Relaxed point defects in Ti5Si3 (P63/mcm)

Each is one defect in a periodic cell, named by the atoms that it adds and removes. Nearby atoms may have rearranged, and its site needn't be the most stable one. Unless it was free, the lattice is the bulk crystal's, which may come from another functional.

One interstitial H atom (HSi18Ti30), relaxed in r2SCAN with the lattice free:
49
Lattice="7.4467 0 5.1058 -3.7234 6.449 5.1058 -3.7234 -6.449 5.1058" pbc="T T T"
Si -1.46 -2.565 3.819
Ti 0.941 -1.657 3.828
Ti -1.874 -0.032 3.828
Si 2.928 -0.032 3.819
Ti 0.941 1.594 3.828
Si -1.46 2.501 3.819
Ti -2.788 4.802 3.824
H 0.003 -0.032 5.101
Ti 3.727 2.119 5.101
Ti 0.003 4.269 5.101
Si -2.262 -3.955 6.373
Si 1.465 -2.565 6.382
Ti -0.935 -1.657 6.373
Si -2.922 -0.032 6.382
Ti 1.88 -0.032 6.373
Si 4.533 -0.032 6.373
Ti -0.935 1.594 6.373
Ti 6.516 1.586 6.374
Si 1.465 2.501 6.382
Si -2.262 3.892 6.373
Ti -1.852 6.417 6.374
Ti -0.003 -4.328 7.653
Ti -3.715 -2.185 7.653
Ti 3.726 -2.175 7.653
Ti -3.715 2.121 7.653
Ti 3.726 2.111 7.653
Ti -0.003 4.264 7.653
Si 2.266 -3.952 8.925
Si -1.455 -2.557 8.934
Ti 0.937 -1.65 8.933
Si -4.524 -0.032 8.925
Ti -1.865 -0.032 8.933
Si 2.919 -0.032 8.934
Ti -6.511 1.583 8.93
Ti 0.937 1.586 8.933
Si -1.455 2.494 8.934
Si 2.266 3.889 8.925
Ti 1.861 6.417 8.93
Ti 3.725 -2.182 10.206
Ti -3.72 2.117 10.206
Ti 3.725 2.119 10.206
Ti 0.004 4.267 10.206
Si 1.463 -2.56 11.488
Ti -0.93 -1.647 11.483
Si -2.917 -0.032 11.488
Ti 1.868 -0.032 11.483
Ti -0.93 1.583 11.483
Si 1.463 2.497 11.488
Ti 2.792 4.799 11.48

Cu in place of one Ti atom (CuSi36Ti59, net moment 1.6 μB), relaxed in r2SCAN:
96
Lattice="0 0 10.2236 11.1669 6.4472 0 -11.1669 6.4472 0" pbc="T T T"
Ti -3.707 2.158 0
Ti 3.707 2.158 0
Cu 0 4.298 0
Ti 7.445 4.298 0.001
Ti 0 8.578 0
Ti -0.933 1.612 1.286
Si 1.455 2.543 1.255
Si -2.247 3.916 1.255
Si 5.179 3.921 1.277
Ti -4.643 4.835 1.269
Ti 2.793 4.833 1.286
Si -6.64 6.448 1.275
Ti -1.859 6.449 1.286
Si 0.792 6.435 1.255
Ti 5.583 6.446 1.283
Si 8.251 6.449 1.277
Ti -9.311 6.456 1.269
Ti -4.652 8.06 1.283
Ti 2.786 8.05 1.269
Si -2.263 8.972 1.277
Si 5.182 8.973 1.275
Si 1.458 10.367 1.275
Ti -0.932 11.283 1.283
Ti -3.718 2.153 2.557
Ti 3.717 2.151 2.557
Ti -7.445 4.298 2.555
Ti 0 4.298 2.555
Ti 7.445 4.298 2.559
Ti 0.001 8.59 2.557
Ti 0.935 1.624 3.812
Si -1.453 2.524 3.835
Si -5.18 3.924 3.835
Si 2.263 3.927 3.835
Ti -2.784 4.826 3.812
Ti 4.65 4.842 3.836
Si -8.253 6.446 3.835
Si -0.81 6.444 3.835
Ti 1.849 6.445 3.812
Si 6.645 6.45 3.836
Ti 9.313 6.446 3.836
Ti -5.589 6.45 3.831
Ti -2.796 8.054 3.836
Ti 4.658 8.063 3.831
Si -5.186 8.977 3.836
Si 2.266 8.971 3.835
Si -1.459 10.362 3.836
Ti 0.931 11.276 3.831
Ti -3.712 2.155 5.112
Ti 3.712 2.155 5.112
Ti -7.445 4.298 5.109
Ti 0 4.298 5.112
Ti 7.445 4.298 5.114
Ti 0 8.584 5.112
Ti -0.935 1.624 6.412
Si 1.453 2.524 6.389
Si -2.263 3.927 6.389
Si 5.18 3.924 6.389
Ti -4.65 4.842 6.387
Ti 2.784 4.826 6.412
Ti -9.313 6.446 6.387
Si -6.645 6.45 6.387
Ti -1.849 6.445 6.412
Si 0.81 6.444 6.389
Si 8.253 6.446 6.389
Ti 5.589 6.45 6.393
Ti -4.658 8.063 6.393
Ti 2.796 8.054 6.387
Si -2.266 8.971 6.389
Si 5.186 8.977 6.387
Si 1.459 10.362 6.387
Ti -0.931 11.276 6.393
Ti -3.717 2.151 7.666
Ti 3.718 2.153 7.666
Ti -7.445 4.298 7.665
Ti 0 4.298 7.669
Ti 7.445 4.298 7.668
Ti -0.001 8.59 7.666
Ti 0.933 1.612 8.938
Si -5.179 3.921 8.947
Ti -2.793 4.833 8.938
Si -8.251 6.449 8.947
Ti -5.583 6.446 8.94
Ti 1.859 6.449 8.938
Si 6.64 6.448 8.949
Ti 4.652 8.06 8.94
Si -5.182 8.973 8.949
Si 2.263 8.972 8.947
Si -1.458 10.367 8.949
Ti 0.932 11.283 8.94
Si -1.455 2.543 8.969
Si 2.247 3.916 8.969
Ti 4.643 4.835 8.955
Si -0.792 6.435 8.969
Ti 9.311 6.456 8.955
Ti -2.786 8.05 8.955
Ti -7.445 4.298 10.222

Cu in place of one Si atom (CuSi35Ti60, net moment 0.2 μB), relaxed in r2SCAN:
96
Lattice="0 0 10.2236 11.1669 6.4472 0 -11.1669 6.4472 0" pbc="T T T"
Ti -3.724 2.152 0.001
Ti -7.45 4.311 0.002
Ti 0.008 4.296 0
Ti -7.45 8.584 0.002
Ti 0.008 8.598 0
Ti -3.724 10.743 0.001
Ti -0.931 1.612 1.278
Si 1.458 2.517 1.278
Si -2.259 3.923 1.278
Si 5.179 3.908 1.278
Ti -4.636 4.85 1.278
Ti 2.789 4.83 1.278
Ti -9.356 6.447 1.278
Cu -6.654 6.447 1.278
Ti -1.843 6.447 1.278
Si 0.811 6.447 1.278
Ti 5.577 6.447 1.278
Si 8.246 6.447 1.278
Ti -4.636 8.044 1.278
Ti 2.789 8.064 1.278
Si -2.259 8.971 1.278
Si 5.179 8.987 1.278
Si 1.458 10.377 1.278
Ti -0.931 11.283 1.278
Ti -3.724 2.152 2.555
Ti -7.45 4.311 2.554
Ti 0.008 4.296 2.555
Ti -7.45 8.584 2.554
Ti 0.008 8.598 2.555
Ti -3.724 10.743 2.555
Ti 0.925 1.612 3.844
Si -1.462 2.531 3.832
Si -5.183 3.93 3.829
Si 2.269 3.919 3.835
Ti -2.789 4.841 3.836
Ti 4.661 4.833 3.838
Si -8.253 6.447 3.804
Ti -5.596 6.447 3.835
Si -0.799 6.447 3.834
Ti 1.865 6.447 3.832
Si 6.644 6.447 3.833
Ti 9.308 6.447 3.836
Ti -2.789 8.054 3.836
Ti 4.661 8.062 3.838
Si -5.183 8.965 3.829
Si 2.269 8.975 3.835
Si -1.462 10.363 3.832
Ti 0.925 11.283 3.844
Ti -3.726 2.152 5.112
Ti -7.446 4.305 5.116
Ti 0.003 4.298 5.114
Ti 7.441 4.295 5.112
Ti -7.446 8.589 5.116
Ti 0.003 8.597 5.114
Ti -0.935 1.615 6.39
Si 1.456 2.523 6.39
Si -2.262 3.92 6.39
Si 5.18 3.919 6.39
Ti -4.65 4.831 6.39
Ti 2.79 4.83 6.39
Ti -9.302 6.447 6.39
Si -6.634 6.447 6.39
Ti -1.858 6.447 6.39
Si 0.806 6.447 6.39
Ti 5.584 6.447 6.39
Si 8.247 6.447 6.39
Ti -4.65 8.064 6.39
Ti 2.79 8.064 6.39
Si -2.262 8.975 6.39
Si 5.18 8.975 6.39
Si 1.456 10.372 6.39
Ti -0.935 11.28 6.39
Ti -3.726 2.152 7.668
Ti -7.446 4.305 7.663
Ti 0.003 4.298 7.666
Ti 7.441 4.295 7.668
Ti -7.446 8.589 7.663
Ti 0.003 8.597 7.666
Ti 0.925 1.612 8.935
Si -1.462 2.531 8.947
Si 2.269 3.919 8.945
Ti -2.789 4.841 8.943
Ti 4.661 4.833 8.942
Ti -5.596 6.447 8.945
Si -0.799 6.447 8.945
Ti 1.865 6.447 8.947
Si 6.644 6.447 8.947
Ti 9.308 6.447 8.944
Ti -2.789 8.054 8.943
Ti 4.661 8.062 8.942
Si 2.269 8.975 8.945
Si -1.462 10.363 8.947
Ti 0.925 11.283 8.935
Si -5.183 3.93 8.951
Si -8.253 6.447 8.976
Si -5.183 8.965 8.951

One interstitial O atom (OSi18Ti30), relaxed in r2SCAN with the lattice free:
49
Lattice="7.4362 0 5.1033 -3.7181 6.4399 5.1033 -3.7181 -6.4399 5.1033" pbc="T T T"
Ti -0.899 -1.562 1.278
Ti 1.807 0 1.278
Ti -0.899 1.562 1.278
O 0.003 0 2.523
Si -1.478 -2.565 3.848
Ti 0.905 -1.562 3.768
Ti -1.801 0 3.768
Si 2.965 0 3.848
Ti 0.905 1.562 3.768
Si -1.478 2.565 3.848
Si -2.234 -3.875 6.302
Ti -0.921 -1.6 6.348
Ti 1.85 0 6.348
Si 4.477 0 6.302
Ti -0.921 1.599 6.348
Si -2.234 3.875 6.302
Si 1.463 -2.529 6.359
Si -2.917 0 6.359
Si 1.463 2.529 6.359
Ti -0.019 -4.306 7.627
Ti -3.715 -2.172 7.627
Ti 3.743 -2.134 7.627
Ti 3.743 2.134 7.627
Ti -3.715 2.172 7.627
Ti -0.019 4.306 7.627
Si 2.261 -3.911 8.894
Si -1.459 -2.532 8.893
Ti 0.933 -1.611 8.905
Si -4.513 0 8.894
Ti -1.857 0 8.905
Si 2.926 0 8.893
Ti 0.933 1.611 8.905
Si -1.459 2.531 8.893
Si 2.261 3.911 8.894
Ti 0.003 -4.267 10.178
Ti -3.693 -2.134 10.178
Ti 3.698 -2.134 10.178
Ti -3.693 2.133 10.178
Ti 3.698 2.133 10.178
Ti 0.003 4.267 10.178
Si 1.464 -2.532 11.464
Ti -0.927 -1.611 11.451
Si -2.92 0 11.464
Ti 1.863 0 11.451
Ti -0.927 1.611 11.451
Si 1.464 2.531 11.464
Ti 0.926 -1.6 14.008
Ti -1.844 0 14.008
Ti 0.926 1.599 14.008
